Relaxed structures: I-4 ZnAl2Te4(100) on Fd-3m Si(100)

2 cells of ZnAl2Te4(100) on 9 of Si(100), with [001] along [011]; the film is strained by −2.7% and −4.1% in the plane and +3.2% along its normal. The learned potential PET-MAD placed the film on the substrate, for up to three pairs of terminations. DFT then relaxed up to 6 Å on each side of the interface, with the rest of the substrate held and the rest of the film rigid, and the same atoms of each slab alone.

The interface (24 Al, 18 H, 153 Si, 48 Te and 12 Zn atoms), relaxed in r2SCAN+rVV10:
255
Lattice="11.5209 0 0 0 11.5209 0 0 0 56" pbc="T T F"
H 1.923 1.66 6.577
H 5.763 1.66 6.577
H 9.603 1.66 6.577
H 1.923 5.5 6.577
H 5.763 5.5 6.577
H 9.603 5.5 6.577
H 1.923 9.34 6.577
H 5.763 9.34 6.577
H 9.603 9.34 6.577
H 1.915 3.691 7.727
H 5.755 3.691 7.727
H 9.595 3.691 7.727
H 1.915 7.531 7.727
H 5.755 7.531 7.727
H 9.595 7.531 7.727
H 1.915 11.371 7.727
H 5.755 11.371 7.727
H 9.595 11.371 7.727
Si 1.92 2.223 7.951
Si 5.76 2.223 7.951
Si 9.6 2.223 7.951
Si 1.92 6.063 7.951
Si 5.76 6.063 7.951
Si 9.6 6.063 7.951
Si 1.92 9.904 7.951
Si 5.76 9.904 7.951
Si 9.6 9.904 7.951
Si 3.839 1.896 9.242
Si 7.679 1.896 9.242
Si 11.52 1.896 9.242
Si 3.839 5.736 9.242
Si 7.679 5.736 9.242
Si 11.52 5.736 9.242
Si 3.839 9.576 9.242
Si 7.679 9.576 9.242
Si 11.52 9.576 9.242
Si 0 3.818 10.599
Si 3.841 3.818 10.599
Si 7.681 3.818 10.599
Si 0 7.658 10.599
Si 3.841 7.658 10.599
Si 7.681 7.658 10.599
Si 0 11.498 10.599
Si 3.841 11.498 10.599
Si 7.681 11.498 10.599
Si 1.92 0.002 11.955
Si 5.76 0.002 11.955
Si 9.6 0.002 11.955
Si 1.92 3.842 11.955
Si 5.76 3.842 11.955
Si 9.6 3.842 11.955
Si 1.92 7.683 11.955
Si 5.76 7.683 11.955
Si 9.6 7.683 11.955
Si 1.92 1.92 13.309
Si 5.76 1.92 13.309
Si 9.601 1.92 13.309
Si 1.92 5.76 13.309
Si 5.76 5.76 13.309
Si 9.601 5.76 13.309
Si 1.92 9.601 13.309
Si 5.76 9.601 13.309
Si 9.601 9.601 13.309
Si 0 1.92 14.667
Si 3.84 1.92 14.667
Si 7.681 1.92 14.667
Si 0 5.76 14.667
Si 3.84 5.76 14.667
Si 7.681 5.76 14.667
Si 0 9.601 14.667
Si 3.84 9.601 14.667
Si 7.681 9.601 14.667
Si 0 0 16.025
Si 3.84 0 16.025
Si 7.681 0 16.025
Si 0 3.84 16.025
Si 3.84 3.84 16.025
Si 7.681 3.84 16.025
Si 0 7.681 16.025
Si 3.84 7.681 16.025
Si 7.681 7.681 16.025
Si 1.92 0 17.383
Si 5.76 0 17.383
Si 9.601 0 17.383
Si 1.92 3.84 17.383
Si 5.76 3.84 17.383
Si 9.601 3.84 17.383
Si 1.92 7.681 17.383
Si 5.76 7.681 17.383
Si 9.601 7.681 17.383
Si 1.92 1.92 18.74
Si 5.76 1.92 18.74
Si 9.601 1.92 18.74
Si 1.92 5.76 18.74
Si 5.76 5.76 18.74
Si 9.601 5.76 18.74
Si 1.92 9.601 18.74
Si 5.76 9.601 18.74
Si 9.601 9.601 18.74
Si 0 1.92 20.098
Si 3.84 1.92 20.098
Si 7.681 1.92 20.098
Si 0 5.76 20.098
Si 3.84 5.76 20.098
Si 7.681 5.76 20.098
Si 0 9.601 20.098
Si 3.84 9.601 20.098
Si 7.681 9.601 20.098
Si 0 0 21.456
Si 3.84 0 21.456
Si 7.681 0 21.456
Si 0 3.84 21.456
Si 3.84 3.84 21.456
Si 7.681 3.84 21.456
Si 0 7.681 21.456
Si 3.84 7.681 21.456
Si 7.681 7.681 21.456
Si 1.92 0 22.814
Si 5.76 0 22.814
Si 9.601 0 22.814
Si 1.92 3.84 22.814
Si 5.76 3.84 22.814
Si 9.601 3.84 22.814
Si 1.92 7.681 22.814
Si 5.76 7.681 22.814
Si 9.601 7.681 22.814
Si 1.92 1.92 24.171
Si 5.76 1.92 24.171
Si 9.601 1.92 24.171
Si 1.92 5.76 24.171
Si 5.76 5.76 24.171
Si 9.601 5.76 24.171
Si 1.92 9.601 24.171
Si 5.76 9.601 24.171
Si 9.601 9.601 24.171
Si 0.008 1.879 25.547
Si 3.843 2.006 25.453
Si 3.846 5.784 25.456
Si 3.838 9.617 25.453
Si 7.669 1.926 25.593
Si 0.01 5.721 25.571
Si 7.665 5.795 25.573
Si 0.007 9.587 25.57
Si 7.668 9.57 25.574
Si 3.815 0.06 26.677
Si 3.833 3.91 26.804
Si 3.862 7.698 26.762
Si 0.052 3.767 26.942
Si 0.007 7.65 26.935
Si 7.592 3.898 26.957
Si 7.65 7.681 27.046
Si 0.024 11.503 26.966
Si 7.671 11.473 26.951
Si 5.618 0.133 28.124
Si 2.06 0.146 28.188
Si 9.578 3.757 28.205
Si 2.021 7.614 28.17
Si 2.037 3.816 28.278
Si 5.604 4.007 28.321
Si 5.613 7.702 28.334
Si 9.607 11.382 28.341
Si 9.642 7.577 28.384
Si 2.555 9.641 29.243
Si 5.044 9.746 29.379
Si 9.146 1.807 29.521
Si 5.072 2.023 29.461
Si 2.642 1.946 29.643
Si 2.406 5.769 29.609
Si 9.966 5.593 29.657
Si 4.856 5.899 29.7
Si 9.847 9.473 29.794
Al 7.021 1.739 30.903
Te 11.144 2.219 31.033
Te 7.899 4.704 30.959
Te 0.692 9.461 30.999
Zn 0.476 5.482 31.064
Te 6.455 10.605 31.392
Al 5.883 6.099 31.978
Al 8.678 9.261 32.004
Zn 0.3 0.119 32.451
Al 9.403 3.39 32.651
Te 7.598 7.398 33.545
Te 7.627 1.751 33.592
Te 4.511 4.512 33.588
Te 4.261 9.878 33.629
Te 2.024 1.693 33.664
Te 11.004 5.095 33.726
Te 1.962 7.654 33.756
Te 10.062 10.484 33.971
Al 0.458 3.154 35.236
Zn 6.136 3.224 35.228
Zn 6.156 8.88 35.217
Al 3.354 0.182 35.298
Al 3.29 6.046 35.319
Al 0.302 8.992 35.287
Te 10.37 1.627 36.746
Te 10.37 7.387 36.746
Te 7.688 4.725 36.763
Te 7.688 10.486 36.763
Te 4.609 1.828 36.919
Te 1.925 4.495 36.893
Te 4.609 7.589 36.919
Te 1.925 10.256 36.893
Zn 0.405 0.286 38.383
Al 6.132 0.285 38.381
Al 9.032 3.17 38.379
Zn 0.405 6.046 38.383
Al 6.132 6.046 38.381
Al 9.032 8.93 38.379
Te 4.609 4.507 39.846
Te 4.609 10.267 39.846
Te 1.927 1.845 39.863
Te 1.927 7.605 39.863
Te 7.686 1.615 39.993
Te 10.37 4.708 40.019
Te 7.686 7.376 39.993
Te 10.37 10.469 40.019
Al 3.272 0.29 41.479
Al 0.372 3.166 41.481
Zn 6.166 3.166 41.483
Al 3.272 6.05 41.479
Al 0.372 8.926 41.481
Zn 6.166 8.927 41.483
Te 10.37 1.627 42.946
Te 10.37 7.387 42.946
Te 7.688 4.725 42.963
Te 7.688 10.486 42.963
Te 4.609 1.828 43.119
Te 1.925 4.495 43.093
Te 4.609 7.589 43.119
Te 1.925 10.256 43.093
Zn 0.392 0.295 44.583
Al 6.135 0.277 44.587
Al 9.024 3.163 44.563
Al 6.135 6.037 44.587
Zn 0.392 6.055 44.583
Al 9.024 8.924 44.563
Te 2.03 1.733 46.047
Te 4.517 4.584 46.029
Te 2.03 7.494 46.047
Te 4.517 10.345 46.029
Te 7.703 1.614 46.203
Te 10.318 4.724 46.246
Te 7.703 7.375 46.203
Te 10.318 10.484 46.246
Al 0.82 3.56 47.322
Al 0.82 9.32 47.322
Zn 5.693 2.768 47.408
Zn 5.693 8.529 47.408
Al 3.336 0.304 47.938
Al 3.336 6.065 47.938
Te 1.7 4.654 49.385
Te 1.7 10.414 49.385
Te 4.856 1.638 49.466
Te 4.856 7.399 49.466

The strained slab of I-4 ZnAl2Te4(100) alone (24 Al, 48 Te and 12 Zn atoms), relaxed in r2SCAN+rVV10:
84
Lattice="11.5209 0 0 0 11.5209 0 0 0 33.6" pbc="T T F"
Te 10.816 1.862 7.257
Te 7.627 4.591 7.34
Te 10.815 7.623 7.258
Te 7.627 10.351 7.34
Al 9.278 3.184 8.777
Al 9.278 8.945 8.777
Zn 0.104 0.694 9.308
Zn 0.104 6.455 9.308
Al 6.764 5.704 9.395
Al 6.764 11.465 9.394
Te 2.111 1.88 10.517
Te 4.737 4.541 10.479
Te 2.111 7.641 10.516
Te 4.737 10.301 10.479
Te 7.953 1.779 10.67
Te 10.441 4.658 10.698
Te 7.954 7.538 10.671
Te 10.442 10.417 10.698
Al 0.546 3.22 12.137
Al 0.546 8.979 12.138
Al 3.435 0.337 12.159
Zn 6.32 3.203 12.154
Al 3.435 6.098 12.159
Zn 6.32 8.963 12.154
Te 10.542 1.668 13.615
Te 7.86 4.766 13.632
Te 10.542 7.428 13.615
Te 7.86 10.527 13.632
Te 4.781 1.87 13.788
Te 2.098 4.537 13.762
Te 4.781 7.63 13.788
Te 2.098 10.297 13.762
Al 9.204 3.211 15.249
Al 9.204 8.972 15.249
Zn 0.578 0.328 15.252
Al 6.305 0.327 15.251
Zn 0.578 6.088 15.252
Al 6.305 6.087 15.251
Te 2.099 1.886 16.732
Te 4.781 4.548 16.715
Te 2.099 7.647 16.732
Te 4.781 10.309 16.715
Te 7.858 1.657 16.862
Te 10.542 4.75 16.888
Te 7.858 7.417 16.862
Te 10.542 10.511 16.888
Al 3.444 0.331 18.349
Al 3.444 6.092 18.349
Al 0.544 3.207 18.351
Zn 6.338 3.208 18.353
Al 0.544 8.967 18.351
Zn 6.338 8.968 18.353
Te 10.542 1.668 19.815
Te 7.86 4.766 19.832
Te 10.542 7.428 19.815
Te 7.86 10.527 19.832
Te 4.781 1.87 19.988
Te 2.098 4.537 19.962
Te 4.781 7.63 19.988
Te 2.098 10.297 19.962
Al 9.196 3.205 21.432
Al 9.196 8.965 21.432
Zn 0.564 0.336 21.452
Al 6.307 0.318 21.456
Zn 0.564 6.097 21.452
Al 6.307 6.079 21.456
Te 2.203 1.775 22.916
Te 4.689 4.626 22.899
Te 2.203 7.535 22.916
Te 4.689 10.386 22.899
Te 7.875 1.656 23.072
Te 10.491 4.765 23.116
Te 7.875 7.416 23.072
Te 10.491 10.525 23.116
Al 0.992 3.601 24.191
Al 0.992 9.361 24.191
Zn 5.865 2.81 24.277
Zn 5.865 8.57 24.277
Al 3.508 0.346 24.807
Al 3.508 6.106 24.807
Te 5.028 1.68 26.335
Te 1.872 4.695 26.255
Te 5.028 7.44 26.335
Te 1.872 10.456 26.255
